Relaxed surfaces of ThHfPd6 (P63/mmc)

Miller indices refer to the conventional cell with roughly a = 5.7 Å, c = 9.7 Å. A slab's termination, or an adsorbate's site, needn't be the most stable one. Unless it was free, the lattice is the bulk crystal's, which may come from another functional.

A (0001) slab (2 Hf, 12 Pd and 2 Th atoms), relaxed in RPBE with the first 8 atoms held:
16
Lattice="5.8416 0 0 -2.9208 5.059 0 0 0 22.9033" pbc="T T F"
Th 0 0 6.566
Pd 2.921 0.056 6.663
Pd 1.509 2.502 6.663
Pd 4.333 2.502 6.663
Hf 2.921 1.686 8.988
Pd 0 1.758 8.988
Pd -1.398 4.18 8.988
Pd 1.398 4.18 8.988
Pd 2.921 0.003 11.412
Pd 1.463 2.528 11.412
Pd 4.379 2.528 11.412
Th 0 0 11.479
Hf 0 3.373 13.64
Pd 1.464 0.845 13.828
Pd 4.378 0.845 13.828
Pd 2.921 3.369 13.828

A (0001) slab (2 Hf, 12 Pd and 2 Th atoms), relaxed in RPBE with the first 8 atoms held:
16
Lattice="5.8416 0 0 -2.9208 5.059 0 0 0 22.9033" pbc="T T F"
Pd 1.458 0.842 6.603
Pd 4.383 0.842 6.603
Pd 2.921 3.375 6.603
Hf 0 3.373 6.765
Th 0 0 8.988
Pd 2.921 0 8.988
Pd -1.46 2.529 8.988
Pd 1.46 2.529 8.988
Pd 0 1.734 11.42
Pd -1.419 4.192 11.42
Pd 1.419 4.192 11.42
Hf 2.921 1.686 11.492
Th 0 0 13.849
Pd 2.921 0.046 13.767
Pd 1.5 2.506 13.767
Pd 4.341 2.506 13.767

A (0001) slab with H added as an adsorbate (1 H, 2 Hf, 12 Pd and 2 Th atoms), relaxed in RPBE with the first 8 atoms held:
17
Lattice="5.8416 0 0 -2.9208 5.059 0 0 0 22.9033" pbc="T T F"
Th 0 0 6.566
Pd 2.921 0.056 6.663
Pd 1.509 2.502 6.663
Pd 4.333 2.502 6.663
Hf 2.921 1.686 8.988
Pd 0 1.758 8.988
Pd -1.398 4.18 8.988
Pd 1.398 4.18 8.988
Th 0 0.001 11.444
Pd 2.921 0.001 11.436
Pd -1.461 2.53 11.436
Pd 1.461 2.53 11.436
Hf 0 3.373 13.627
Pd 1.461 0.846 13.862
Pd 4.38 0.846 13.862
Pd 2.921 3.373 13.861
H 0 0.002 14.691

A (0001) slab with H added as an adsorbate (1 H, 2 Hf, 12 Pd and 2 Th atoms), relaxed in RPBE with the first 8 atoms held:
17
Lattice="5.8416 0 0 -2.9208 5.059 0 0 0 22.9033" pbc="T T F"
Th 0 0 6.566
Pd 2.921 0.056 6.663
Pd 1.509 2.502 6.663
Pd 4.333 2.502 6.663
Hf 2.921 1.686 8.988
Pd 0 1.758 8.988
Pd -1.398 4.18 8.988
Pd 1.398 4.18 8.988
Pd -1.456 2.525 11.413
Pd 1.456 2.525 11.413
Pd 2.921 0.009 11.452
Th 2.921 5.051 11.451
Hf 0 3.346 13.636
Pd 2.921 3.327 13.799
Pd 1.486 0.799 13.854
Pd 4.355 0.799 13.854
H 0 1.229 14.796

A (0001) slab with CO added as an adsorbate (1 C, 2 Hf, 1 O, 12 Pd and 2 Th atoms), relaxed in RPBE with the first 8 atoms held:
18
Lattice="5.8416 0 0 -2.9208 5.059 0 0 0 22.9033" pbc="T T F"
Th 0 0 6.566
Pd 2.921 0.056 6.663
Pd 1.509 2.502 6.663
Pd 4.333 2.502 6.663
Hf 2.921 1.686 8.988
Pd 0 1.758 8.988
Pd -1.398 4.18 8.988
Pd 1.398 4.18 8.988
Pd 2.924 0.003 11.426
Pd -1.457 2.528 11.417
Pd 1.468 2.527 11.425
Th 2.917 5.055 11.444
Hf -0.085 3.317 13.718
Pd 1.41 0.812 13.772
Pd 4.286 0.769 13.871
Pd 2.816 3.324 13.865
C 4.351 2.498 15.381
O 3.936 2.267 16.461

A (0001) slab with CO added as an adsorbate (1 C, 2 Hf, 1 O, 12 Pd and 2 Th atoms), relaxed in RPBE with the first 8 atoms held:
18
Lattice="5.8416 0 0 -2.9208 5.059 0 0 0 22.9033" pbc="T T F"
Th 0 0 6.566
Pd 2.921 0.056 6.663
Pd 1.509 2.502 6.663
Pd 4.333 2.502 6.663
Hf 2.921 1.686 8.988
Pd 0 1.758 8.988
Pd -1.398 4.18 8.988
Pd 1.398 4.18 8.988
Pd 2.921 0.005 11.403
Pd 1.465 2.527 11.403
Pd 4.377 2.527 11.403
Th 0 0 11.468
Hf 0 3.373 13.728
Pd 1.47 0.849 13.798
Pd 4.371 0.849 13.798
Pd 2.921 3.361 13.798
C 0 3.373 16.049
O 0 3.373 17.2
